Relaxed structures from a DFT study of Zr substituting for Ni at the Σ9 (221)[1-10] symmetric tilt grain boundary in CsCl-type NiAl; one Zr atom per 0.25 nm² of boundary, pulled along its normal at 0 K with the lateral lattice held, 56-site bicrystal 4.0 Å across at its narrowest with boundaries 14 Å apart

They can include metastable forms, forms that only their symmetry keeps from distorting, and reference structures, such as a clean host or a free molecule. Many lattices were held, and may come from another functional. Learned potentials proposed many of the starting structures, and made any amorphous part.

A periodic cell (28 Al, 26 Ni and 2 Zr atoms), relaxed in RPBE with the lattice held, which leaves a tensile stress of 16.8 GPa along z:
56
Lattice="4.1241 0 0 2.062 6.1861 0 0 0 33.9542" pbc="T T T"
Ni 4.135 2.341 1.296
Al 2.072 3.924 2.006
Zr 2.072 0.418 2.053
Ni 4.133 3.721 3.835
Ni 4.132 0.947 3.914
Al 2.072 2.387 4.547
Al 4.134 5.878 5.303
Ni 2.073 4.448 6.069
Al 4.135 3.098 6.481
Ni 2.073 1.796 7.211
Al 4.135 0.399 7.58
Ni 4.135 5.239 7.886
Al 2.073 3.923 8.682
Ni 4.135 2.497 9.075
Al 2.073 1.101 9.729
Ni 2.073 5.943 10.389
Al 4.135 4.543 10.7
Ni 2.073 3.208 11.309
Al 4.136 1.84 11.84
Ni 2.075 0.369 12.252
Ni 4.135 4.002 13.289
Al 2.073 5.556 13.489
Al 2.073 2.49 13.786
Ni 4.135 1.734 14.975
Ni 4.135 6.132 15.075
Al 4.133 3.898 16.283
Al 2.072 1.881 16.649
Al 2.072 5.967 16.646
Ni 2.073 3.842 18.271
Al 4.134 2.259 18.981
Zr 4.133 5.765 19.03
Ni 2.072 2.461 20.812
Ni 2.075 5.232 20.891
Al 4.135 3.794 21.524
Al 2.071 0.304 22.279
Ni 4.132 1.735 23.049
Al 2.071 3.085 23.458
Ni 4.132 4.386 24.189
Al 2.07 5.783 24.558
Ni 2.07 0.943 24.862
Al 4.133 2.26 25.66
Ni 2.071 3.686 26.056
Al 4.132 5.083 26.707
Ni 4.132 0.241 27.369
Al 2.07 1.64 27.68
Ni 4.132 2.977 28.285
Al 2.07 4.342 28.818
Ni 4.131 5.814 29.231
Ni 2.071 2.18 30.268
Al 4.132 0.625 30.468
Al 4.133 3.692 30.765
Ni 2.071 4.447 31.954
Ni 2.071 0.051 32.053
Al 2.072 2.284 33.262
Al 4.134 0.215 33.625
Al 4.133 4.301 33.628
